Relaxed surfaces of TaS2 (P63/mmc)

Miller indices refer to the conventional cell with roughly a = 3.3 Å, c = 12.1 Å. A slab's termination, or an adsorbate's site, needn't be the most stable one. Unless it was free, the lattice is the bulk crystal's, which may come from another functional.

A (10-12) slab (40 S and 20 Ta atoms, net moment 1.5 μB), relaxed in r2SCAN+rVV10 with the first 20 atoms held:
60
Lattice="6.6556 0 0 0 13.4931 0 0 0 27.9288" pbc="T T F"
S 0 10.742 11.793
S 3.328 10.742 11.793
S 0 3.585 12.662
S 3.328 3.585 12.662
S 0 0.06 13.121
S 3.328 0.06 13.121
S 0 6.396 13.99
S 3.328 6.396 13.99
Ta 1.664 4.58 14.194
Ta 4.992 4.58 14.194
Ta 0 11.326 14.194
Ta 3.328 11.326 14.194
S 1.664 9.51 14.399
S 4.992 9.51 14.399
S 1.664 2.354 15.267
S 4.992 2.354 15.267
S 1.664 12.322 15.727
S 4.992 12.322 15.727
S 1.664 5.165 16.595
S 4.992 5.165 16.595
S 1.663 1.138 7.404
S 4.993 1.138 7.404
S 0.003 5.829 7.522
S 3.331 7.632 7.723
S 0.003 8.88 8.902
Ta 0.001 0.355 8.956
Ta 3.329 0.361 8.956
Ta 1.453 7.019 8.967
Ta 5.207 7.019 8.968
S 1.669 11.991 9.19
S 4.987 11.991 9.189
S 1.708 4.818 10.048
S 4.951 4.816 10.042
S 1.663 1.302 10.565
S 4.993 1.304 10.564
S 1.704 7.608 11.349
S 4.954 7.614 11.346
Ta 3.336 5.799 11.599
Ta 6.651 5.808 11.573
Ta 1.662 12.538 11.635
Ta 4.993 12.54 11.634
Ta 0.053 3.352 16.797
Ta 3.271 3.352 16.798
Ta 1.665 10.097 16.769
Ta 4.991 10.096 16.771
S 3.329 8.203 16.927
S 6.655 8.203 16.926
S 3.367 1.045 17.924
S 6.623 1.046 17.921
S 0 11.103 18.391
S 3.327 11.103 18.392
Ta 1.666 2.33 19.011
Ta 3.328 8.897 19.128
Ta 6.655 8.897 19.127
S 3.363 4.001 19.305
S 6.626 4.002 19.303
Ta 4.996 2.162 19.365
S 1.664 8.125 20.542
S 4.992 8.132 20.546
S 4.995 1.216 21.319

A (10-12) slab (20 S and 10 Ta atoms, net moment 0.1 μB), relaxed in r2SCAN+rVV10:
30
Lattice="3.3278 0 0 0 13.4931 0 0 0 27.4692" pbc="T T F"
S 1.664 2.447 6.754
S 1.664 9.005 7.347
Ta 1.664 1.477 8.682
S 0 13.171 8.748
Ta 0 8.25 8.767
S 0 6.043 9.501
S 0 2.54 10.117
S 0 8.955 10.969
Ta 1.664 7.061 11.121
Ta 0 0.245 11.28
S 1.664 11.951 11.358
S 1.664 4.848 12.16
S 1.664 1.304 12.72
S 1.664 7.626 13.501
Ta 0 5.813 13.715
Ta 1.664 12.555 13.754
S 0 10.742 13.969
S 0 3.572 14.75
S 0 0.028 15.309
S 0 6.418 16.111
Ta 1.664 4.631 16.19
Ta 0 11.308 16.348
S 1.664 9.413 16.5
S 1.664 2.336 17.352
S 1.664 12.325 17.968
S 1.664 5.197 18.721
Ta 1.664 10.119 18.703
Ta 0 3.399 18.787
S 0 9.363 20.122
S 0 2.428 20.715

A (10-11) slab (20 S and 10 Ta atoms, net moment 0.1 μB), relaxed in r2SCAN+rVV10:
30
Lattice="3.3278 0 0 1.6639 12.5358 0 0 0 28.6764" pbc="T T F"
S 3.328 8.596 6.716
S 3.328 2.334 7.525
Ta 1.664 8.205 8.277
S 1.664 6.228 9.49
Ta 3.328 1.727 9.597
S 3.328 12.509 9.986
S 1.664 9.398 10.261
S 1.664 3.025 10.819
Ta 3.328 7.586 10.841
S 3.328 5.656 12.331
Ta 1.664 0.971 12.378
S 1.664 11.768 12.81
S 3.328 8.658 13.043
S 3.328 2.293 13.579
Ta 1.664 6.933 13.64
Ta 3.328 0.302 15.036
S 1.664 4.942 15.097
S 3.328 11.113 15.633
S 1.664 8.003 15.867
S 1.664 1.579 16.345
Ta 3.328 6.265 16.298
Ta 3.328 12.185 17.836
S 3.328 4.21 17.858
S 1.664 10.373 18.415
S 3.328 7.262 18.69
Ta 1.664 5.508 19.079
S 3.328 1.007 19.187
Ta 1.664 11.566 20.399
S 1.664 4.901 21.151
S 3.328 11.175 21.96

A (10-13) slab (20 S and 10 Ta atoms, net moment 0.6 μB), relaxed in r2SCAN+rVV10 with the first 12 atoms held:
30
Lattice="3.3278 0 0 1.6639 14.9529 0 0 0 25.4811" pbc="T T F"
S 3.328 1.753 10.47
S 3.328 8.952 10.862
Ta 1.664 10.776 10.977
Ta 1.664 2.466 12.153
S 3.328 4.29 12.268
S 3.328 11.489 12.66
S 1.664 0.087 12.821
S 1.664 7.286 13.213
Ta 3.328 9.11 13.328
Ta 3.328 0.8 14.504
S 1.664 2.624 14.619
S 1.664 9.823 15.011
S 3.328 6.657 6.426
S 3.328 13.744 6.964
Ta 1.664 5.672 7.699
S 1.664 3.377 8.071
S 1.664 10.646 8.416
Ta 3.328 12.432 8.682
Ta 3.328 4.119 9.831
S 1.664 6.012 9.985
S 1.664 13.222 10.285
S 1.664 13.307 15.196
S 3.328 5.564 15.496
Ta 1.664 7.457 15.65
Ta 3.328 14.097 16.799
S 3.328 0.93 17.065
S 3.328 8.2 17.41
Ta 3.328 5.905 17.782
S 3.328 12.786 18.517
S 1.664 4.919 19.056

A (21-31) slab (48 S and 24 Ta atoms), relaxed in r2SCAN+rVV10:
72
Lattice="8.8045 0 0 3.1445 12.2485 0 0 0 27.8238" pbc="T T F"
S 9.338 8.996 6.817
S 6.077 2.895 7.203
Ta 2.39 8.894 8.19
S 6.449 7.149 8.349
S 1.116 1.152 8.399
Ta 8.163 2.781 8.462
S 6.427 10.473 8.6
S 9.85 4.371 8.683
Ta 8.072 8.782 8.843
S 3.299 7.089 9.188
Ta 5.263 2.64 9.421
S 3.286 10.454 9.552
S 6.955 0.99 9.705
Ta 5.263 8.735 9.752
S 6.936 4.208 10.042
Ta 1.745 2.547 10.272
S 3.741 1.02 10.477
S 8.82 7.071 10.46
S 3.733 4.039 10.723
S 8.811 10.235 10.717
Ta 10.635 8.625 10.922
S 5.648 7.039 11.519
Ta 7.563 2.438 11.57
S 0.7 0.885 11.758
S 5.65 10.087 11.786
Ta 7.574 8.537 11.947
S 9.491 3.957 12.02
Ta 4.473 2.353 12.516
S 2.526 6.895 12.516
S 6.272 0.754 12.834
S 11.32 10.047 12.799
S 6.272 3.875 13.109
Ta 4.356 8.439 13.065
Ta 1.214 2.267 13.711
S 8.149 6.859 13.723
S 3.165 0.727 13.841
S 8.155 9.874 13.983
S 3.171 3.743 14.101
Ta 10.106 8.335 14.112
S 5.048 6.727 14.715
Ta 6.964 2.162 14.759
S 8.804 0.555 15.025
S 5.048 9.848 14.99
S 8.794 3.707 15.308
Ta 6.847 8.248 15.308
S 1.829 6.644 15.804
Ta 3.746 2.065 15.877
S 5.67 0.515 16.038
S 10.62 9.717 16.066
S 5.672 3.563 16.304
Ta 3.757 8.164 16.254
Ta 0.685 1.977 16.902
S 2.509 0.367 17.107
S 7.587 6.562 17.101
S 7.579 9.582 17.347
S 2.5 3.53 17.364
Ta 9.575 8.055 17.552
S 4.384 6.394 17.782
Ta 6.057 1.867 18.072
S 4.365 9.611 18.119
S 8.034 0.147 18.272
Ta 6.057 7.961 18.403
S 8.021 3.513 18.636
Ta 3.248 1.82 18.981
S 10.275 6.231 19.141
S 4.893 0.129 19.224
Ta 3.157 7.821 19.362
S 10.204 9.45 19.425
S 4.871 3.453 19.474
Ta 8.931 1.708 19.633
S 5.243 7.707 20.621
S 1.983 1.605 21.007
